Relaxed structures from a DFT study of Be on Ir's site in Ir (Fm-3m)

They can include metastable forms and reference structures, such as a clean host or a free molecule. Learned potentials proposed many of the starting structures, and made any amorphous part.

A periodic cell (BeIr215), relaxed in r2SCAN:
216
Lattice="0 11.5368 11.5368 11.5368 0 11.5368 11.5368 11.5368 0" pbc="T T T"
Be 0 0 0
Ir 1.899 1.899 0
Ir 3.848 3.848 0
Ir 5.768 5.768 0
Ir 7.688 7.688 0
Ir 9.638 9.638 0
Ir 1.899 0 1.899
Ir 0 1.899 1.899
Ir 3.84 1.923 1.923
Ir 1.923 3.84 1.923
Ir 5.769 3.846 1.924
Ir 3.846 5.769 1.924
Ir 7.691 5.767 1.924
Ir 5.767 7.691 1.924
Ir 9.614 7.697 1.923
Ir 7.697 9.614 1.923
Ir 11.537 9.638 1.899
Ir 9.638 11.537 1.899
Ir 3.848 0 3.848
Ir 1.923 1.923 3.84
Ir 5.769 1.924 3.846
Ir 0 3.848 3.848
Ir 3.843 3.843 3.843
Ir 7.69 3.846 3.846
Ir 1.924 5.769 3.846
Ir 5.768 5.768 3.846
Ir 9.613 5.767 3.846
Ir 3.846 7.69 3.846
Ir 7.694 7.694 3.843
Ir 11.537 7.688 3.848
Ir 5.767 9.613 3.846
Ir 9.614 9.614 3.84
Ir 7.688 11.537 3.848
Ir 11.537 11.537 3.829
Ir 5.768 0 5.768
Ir 3.846 1.924 5.769
Ir 7.691 1.924 5.767
Ir 1.924 3.846 5.769
Ir 5.768 3.846 5.768
Ir 9.613 3.846 5.767
Ir 0 5.768 5.768
Ir 3.846 5.768 5.768
Ir 7.691 5.768 5.768
Ir 11.537 5.768 5.768
Ir 1.924 7.691 5.767
Ir 5.768 7.691 5.768
Ir 9.613 7.691 5.769
Ir 13.461 7.691 5.769
Ir 3.846 9.613 5.767
Ir 7.691 9.613 5.769
Ir 11.537 9.615 5.763
Ir 15.382 9.613 5.769
Ir 5.768 11.537 5.768
Ir 9.615 11.537 5.763
Ir 13.459 11.537 5.763
Ir 7.691 13.461 5.769
Ir 11.537 13.459 5.763
Ir 9.613 15.382 5.769
Ir 7.688 0 7.688
Ir 5.767 1.924 7.691
Ir 9.614 1.923 7.697
Ir 3.846 3.846 7.69
Ir 7.694 3.843 7.694
Ir 11.537 3.848 7.688
Ir 1.924 5.767 7.691
Ir 5.768 5.768 7.691
Ir 9.613 5.769 7.691
Ir 13.461 5.769 7.691
Ir 0 7.688 7.688
Ir 3.843 7.694 7.694
Ir 7.69 7.69 7.69
Ir 11.537 7.692 7.692
Ir 15.383 7.69 7.69
Ir 1.923 9.614 7.697
Ir 5.769 9.613 7.691
Ir 9.614 9.614 7.69
Ir 13.459 9.614 7.69
Ir 17.304 9.613 7.691
Ir 3.848 11.537 7.688
Ir 7.692 11.537 7.692
Ir 11.537 11.537 7.69
Ir 15.381 11.537 7.692
Ir 5.769 13.461 7.691
Ir 9.614 13.459 7.69
Ir 13.459 13.459 7.69
Ir 7.69 15.383 7.69
Ir 11.537 15.381 7.692
Ir 9.613 17.304 7.691
Ir 9.638 0 9.638
Ir 7.697 1.923 9.614
Ir 11.537 1.899 9.638
Ir 5.767 3.846 9.613
Ir 9.614 3.84 9.614
Ir 3.846 5.767 9.613
Ir 7.691 5.769 9.613
Ir 11.537 5.763 9.615
Ir 15.382 5.769 9.613
Ir 1.923 7.697 9.614
Ir 5.769 7.691 9.613
Ir 9.614 7.69 9.614
Ir 13.459 7.69 9.614
Ir 17.304 7.691 9.613
Ir 0 9.638 9.638
Ir 3.84 9.614 9.614
Ir 7.69 9.614 9.614
Ir 11.537 9.614 9.614
Ir 15.383 9.614 9.614
Ir 1.899 11.537 9.638
Ir 5.763 11.537 9.615
Ir 9.614 11.537 9.614
Ir 13.46 11.537 9.614
Ir 17.31 11.537 9.615
Ir 7.69 13.459 9.614
Ir 11.537 13.46 9.614
Ir 15.383 13.459 9.614
Ir 5.769 15.382 9.613
Ir 9.614 15.383 9.614
Ir 13.459 15.383 9.614
Ir 7.691 17.304 9.613
Ir 11.537 17.31 9.615
Ir 9.638 1.899 11.537
Ir 7.688 3.848 11.537
Ir 11.537 3.829 11.537
Ir 5.768 5.768 11.537
Ir 9.615 5.763 11.537
Ir 13.459 5.763 11.537
Ir 3.848 7.688 11.537
Ir 7.692 7.692 11.537
Ir 11.537 7.69 11.537
Ir 15.381 7.692 11.537
Ir 1.899 9.638 11.537
Ir 5.763 9.615 11.537
Ir 9.614 9.614 11.537
Ir 13.46 9.614 11.537
Ir 17.31 9.615 11.537
Ir 3.829 11.537 11.537
Ir 7.69 11.537 11.537
Ir 11.537 11.537 11.537
Ir 15.384 11.537 11.537
Ir 19.245 11.537 11.537
Ir 5.763 13.459 11.537
Ir 9.614 13.46 11.537
Ir 13.46 13.46 11.537
Ir 17.31 13.459 11.537
Ir 7.692 15.381 11.537
Ir 11.537 15.384 11.537
Ir 15.381 15.381 11.537
Ir 9.615 17.31 11.537
Ir 13.459 17.31 11.537
Ir 11.537 19.245 11.537
Ir 7.691 5.769 13.461
Ir 11.537 5.763 13.459
Ir 5.769 7.691 13.461
Ir 9.614 7.69 13.459
Ir 13.459 7.69 13.459
Ir 7.69 9.614 13.459
Ir 11.537 9.614 13.46
Ir 15.383 9.614 13.459
Ir 5.763 11.537 13.459
Ir 9.614 11.537 13.46
Ir 13.46 11.537 13.46
Ir 17.31 11.537 13.459
Ir 7.69 13.459 13.459
Ir 11.537 13.46 13.46
Ir 15.383 13.459 13.459
Ir 19.234 13.459 13.459
Ir 9.614 15.383 13.459
Ir 13.459 15.383 13.459
Ir 17.304 15.382 13.461
Ir 21.151 15.377 13.459
Ir 11.537 17.31 13.459
Ir 15.382 17.304 13.461
Ir 13.459 19.234 13.459
Ir 15.377 21.151 13.459
Ir 9.613 5.769 15.382
Ir 7.69 7.69 15.383
Ir 11.537 7.692 15.381
Ir 5.769 9.613 15.382
Ir 9.614 9.614 15.383
Ir 13.459 9.614 15.383
Ir 7.692 11.537 15.381
Ir 11.537 11.537 15.384
Ir 15.381 11.537 15.381
Ir 9.614 13.459 15.383
Ir 13.459 13.459 15.383
Ir 17.304 13.461 15.382
Ir 21.151 13.459 15.377
Ir 11.537 15.381 15.381
Ir 15.383 15.383 15.383
Ir 19.231 15.38 15.38
Ir 13.461 17.304 15.382
Ir 17.305 17.305 15.383
Ir 15.38 19.231 15.38
Ir 13.459 21.151 15.377
Ir 9.613 7.691 17.304
Ir 7.691 9.613 17.304
Ir 11.537 9.615 17.31
Ir 9.615 11.537 17.31
Ir 13.459 11.537 17.31
Ir 11.537 13.459 17.31
Ir 15.382 13.461 17.304
Ir 13.461 15.382 17.304
Ir 17.305 15.383 17.305
Ir 15.383 17.305 17.305
Ir 19.228 17.305 17.305
Ir 17.305 19.228 17.305
Ir 11.537 11.537 19.245
Ir 13.459 13.459 19.234
Ir 15.38 15.38 19.231
Ir 17.305 17.305 19.228
Ir 19.231 19.231 19.231
Ir 21.151 21.151 19.234
Ir 15.377 13.459 21.151
Ir 13.459 15.377 21.151
Ir 21.151 19.234 21.151
Ir 19.234 21.151 21.151
